Relaxed structures: F-43m AlAs(110) on Fd-3m Co3O4(110)

2 cells of AlAs(110) on 1 of Co3O4(110), with [001] along [1-10]; the film is strained by +0.1% and +0.1% in the plane and +0.0% along its normal. The learned potential PET-MAD placed the film on the substrate, for up to three pairs of terminations. DFT then relaxed up to 6 Å on each side of the interface, with the rest of the substrate held and the rest of the film rigid, and the same atoms of each slab alone.

The interface (18 Al, 18 As, 48 Co and 64 O atoms), relaxed in r2SCAN+rVV10:
148
Lattice="5.6737 0 0 0 8.0238 0 0 0 53.76" pbc="T T F"
O 0 0.9 6.661
Co 0 7.021 6.807
O 0 5.118 6.954
Co 2.837 0 8.226
Co 0 2.006 8.226
O 1.564 3.112 8.226
O 4.109 3.112 8.226
Co 1.418 5.015 8.226
Co 4.255 5.015 8.226
O 1.272 6.918 8.226
O 4.401 6.918 8.226
O 2.837 4.912 9.498
O 0 5.118 9.498
Co 2.837 3.009 9.644
Co 0 7.021 9.644
O 0 0.9 9.79
O 2.837 1.106 9.79
Co 1.418 1.003 11.063
Co 4.255 1.003 11.063
O 1.564 2.906 11.063
O 4.109 2.906 11.063
Co 0 4.012 11.063
Co 2.837 6.018 11.063
O 1.272 7.124 11.063
O 4.401 7.124 11.063
O 0 0.9 12.335
O 2.837 1.106 12.335
Co 2.837 3.009 12.481
Co 0 7.021 12.481
O 2.837 4.912 12.627
O 0 5.118 12.627
Co 2.837 0 13.9
Co 0 2.006 13.9
O 1.564 3.112 13.9
O 4.109 3.112 13.9
Co 1.418 5.015 13.9
Co 4.255 5.015 13.9
O 1.272 6.918 13.9
O 4.401 6.918 13.9
O 2.837 4.912 15.172
O 0 5.118 15.172
Co 2.837 3.009 15.318
Co 0 7.021 15.318
O 0 0.9 15.464
O 2.837 1.106 15.464
Co 1.418 1.003 16.736
Co 4.255 1.003 16.736
O 1.564 2.906 16.736
O 4.109 2.906 16.736
Co 0 4.012 16.736
Co 2.837 6.018 16.736
O 1.272 7.124 16.736
O 4.401 7.124 16.736
O 0 0.9 18.009
O 2.837 1.106 18.009
Co 2.837 3.009 18.155
Co 0 7.021 18.155
O 2.837 4.912 18.301
O 0 5.118 18.301
Co 2.837 0 19.573
Co 0 2.006 19.573
O 1.564 3.112 19.573
O 4.109 3.112 19.573
Co 1.418 5.015 19.573
Co 4.255 5.015 19.573
O 1.272 6.918 19.573
O 4.401 6.918 19.573
O 2.837 4.912 20.846
O 0 5.118 20.846
Co 2.837 3.009 20.992
Co 0 7.021 20.992
O 0 0.9 21.138
O 2.837 1.106 21.138
Co 1.418 1.003 22.41
Co 4.255 1.003 22.41
O 1.564 2.906 22.41
O 4.109 2.906 22.41
Co 0 4.012 22.41
Co 2.837 6.018 22.41
O 1.272 7.124 22.41
O 4.401 7.124 22.41
O 0 0.9 23.683
O 2.837 1.106 23.683
Co 2.837 3.009 23.829
Co 0 7.021 23.829
O 2.837 4.912 23.975
O 0 5.118 23.975
Co 5.673 2.006 25.25
O 1.568 3.115 25.228
O 4.117 3.126 25.232
O 1.259 6.907 25.239
O 4.409 6.905 25.237
Co 2.832 7.991 25.235
Co 1.413 5.011 25.256
Co 4.257 5.015 25.254
O 2.829 4.92 26.513
Co 2.844 3.017 26.625
O 5.671 5.095 26.58
O 2.906 1.149 26.709
Co 5.66 7.001 26.688
O 5.629 0.89 26.829
O 1.357 7.172 27.907
Co 1.395 0.965 28.024
O 1.533 2.868 27.955
O 4.326 7.167 27.95
Co 4.219 0.976 28.05
O 4.068 2.914 28.081
Co 2.849 6.099 28.053
Co 5.644 3.955 28.224
O 2.798 1.151 29.405
Co 2.707 3.092 29.401
O 2.84 4.93 29.535
As 0.507 3.235 30.698
As 0.368 7.219 30.728
Al 1.9 1.019 30.956
Al 1.87 5.317 30.976
Al 4.866 3.232 32.839
Al 4.86 7.234 32.841
As 3.436 1.227 32.854
As 3.429 5.23 32.873
Al 2.021 1.206 34.863
As 0.597 3.209 34.852
Al 2.02 5.214 34.872
As 0.602 7.224 34.862
As 3.439 1.197 36.866
Al 4.857 3.203 36.866
As 3.439 5.208 36.866
Al 4.857 7.215 36.866
Al 2.021 1.197 38.87
As 0.602 3.203 38.87
Al 2.021 5.208 38.87
As 0.602 7.215 38.87
As 3.439 1.197 40.873
Al 4.857 3.203 40.873
As 3.439 5.208 40.873
Al 4.857 7.215 40.873
Al 2.003 1.198 42.853
As 0.575 3.204 42.894
Al 2.003 5.21 42.853
As 0.575 7.216 42.894
As 3.448 1.194 44.854
As 3.448 5.206 44.854
Al 4.869 3.2 44.968
Al 4.869 7.212 44.968
Al 1.589 1.197 46.406
Al 1.589 5.209 46.406
As 0.435 3.2 47.087
As 0.435 7.212 47.087

The slab of Fd-3m Co3O4(110) alone (48 Co and 64 O atoms), relaxed in r2SCAN+rVV10:
112
Lattice="5.6737 0 0 0 8.0238 0 0 0 36" pbc="T T F"
O 0 0.9 6.506
Co 0 7.021 6.653
O 0 5.118 6.799
Co 2.837 0 8.071
Co 0 2.006 8.071
O 1.564 3.112 8.071
O 4.109 3.112 8.071
Co 1.418 5.015 8.071
Co 4.255 5.015 8.071
O 1.272 6.918 8.071
O 4.401 6.918 8.071
O 2.837 4.912 9.343
O 0 5.118 9.343
Co 2.837 3.009 9.489
Co 0 7.021 9.489
O 0 0.9 9.636
O 2.837 1.106 9.636
Co 1.418 1.003 10.908
Co 4.255 1.003 10.908
O 1.564 2.906 10.908
O 4.109 2.906 10.908
Co 0 4.012 10.908
Co 2.837 6.018 10.908
O 1.272 7.124 10.908
O 4.401 7.124 10.908
O 0 0.9 12.18
O 2.837 1.106 12.18
Co 2.837 3.009 12.326
Co 0 7.021 12.326
O 2.837 4.912 12.472
O 0 5.118 12.472
Co 2.837 0 13.745
Co 0 2.006 13.745
O 1.564 3.112 13.745
O 4.109 3.112 13.745
Co 1.418 5.015 13.745
Co 4.255 5.015 13.745
O 1.272 6.918 13.745
O 4.401 6.918 13.745
O 2.837 4.912 15.017
O 0 5.118 15.017
Co 2.837 3.009 15.163
Co 0 7.021 15.163
O 0 0.9 15.309
O 2.837 1.106 15.309
Co 1.418 1.003 16.582
Co 4.255 1.003 16.582
O 1.564 2.906 16.582
O 4.109 2.906 16.582
Co 0 4.012 16.582
Co 2.837 6.018 16.582
O 1.272 7.124 16.582
O 4.401 7.124 16.582
O 0 0.9 17.854
O 2.837 1.106 17.854
Co 2.837 3.009 18
Co 0 7.021 18
O 2.837 4.912 18.146
O 0 5.118 18.146
Co 2.837 0 19.418
Co 0 2.006 19.418
O 1.564 3.112 19.418
O 4.109 3.112 19.418
Co 1.418 5.015 19.418
Co 4.255 5.015 19.418
O 1.272 6.918 19.418
O 4.401 6.918 19.418
O 2.837 4.912 20.691
O 0 5.118 20.691
Co 2.837 3.009 20.837
Co 0 7.021 20.837
O 0 0.9 20.983
O 2.837 1.106 20.983
Co 1.418 1.003 22.255
Co 4.255 1.003 22.255
O 1.564 2.906 22.255
O 4.109 2.906 22.255
Co 0 4.012 22.255
Co 2.837 6.018 22.255
O 1.272 7.124 22.255
O 4.401 7.124 22.255
O 0 0.9 23.528
O 2.837 1.106 23.528
Co 2.837 3.009 23.674
Co 0 7.021 23.674
O 2.837 4.912 23.82
O 0 5.118 23.82
Co 0.002 1.98 25.11
O 1.563 3.118 25.087
O 4.112 3.119 25.087
Co 1.423 5.02 25.094
Co 4.25 5.019 25.092
O 1.264 6.912 25.091
O 4.411 6.91 25.086
Co 2.843 7.981 25.057
O 2.836 4.91 26.379
O 5.669 5.126 26.357
Co 2.838 3.009 26.478
O 2.842 1.129 26.56
Co 5.668 6.996 26.557
O 5.673 0.862 26.681
Co 0.012 3.914 27.773
O 4.316 7.126 27.846
Co 1.479 0.904 27.876
Co 4.2 0.918 27.881
O 1.531 2.841 27.887
O 4.15 2.864 27.884
O 1.331 7.128 27.86
Co 2.839 5.996 28.092
O 2.842 1.106 29.157
Co 2.825 3.025 29.228
O 2.781 4.73 29.423

The strained slab of F-43m AlAs(110) alone (18 Al and 18 As atoms), relaxed in r2SCAN+rVV10:
36
Lattice="5.6737 0 0 0 8.0238 0 0 0 30.24" pbc="T T F"
As 0.433 3.116 6.89
As 0.434 7.128 6.891
Al 1.596 1.11 7.572
Al 1.596 5.121 7.571
Al 4.873 3.116 9.019
Al 4.873 7.128 9.02
As 3.45 1.11 9.124
As 3.45 5.122 9.124
Al 2.008 1.111 11.132
As 0.577 3.117 11.09
Al 2.008 5.122 11.132
As 0.578 7.129 11.09
As 3.439 1.11 13.115
Al 4.858 3.116 13.115
As 3.439 5.122 13.115
Al 4.858 7.128 13.115
Al 2.021 1.11 15.118
As 0.602 3.116 15.118
Al 2.021 5.122 15.118
As 0.602 7.128 15.118
As 3.439 1.11 17.122
Al 4.858 3.116 17.122
As 3.439 5.122 17.122
Al 4.858 7.128 17.122
Al 2.003 1.112 19.102
As 0.575 3.118 19.143
Al 2.003 5.124 19.102
As 0.575 7.13 19.143
As 3.448 1.107 21.103
As 3.448 5.119 21.103
Al 4.87 3.113 21.216
Al 4.87 7.125 21.216
Al 1.589 1.11 22.654
Al 1.589 5.122 22.654
As 0.435 3.113 23.335
As 0.435 7.125 23.335
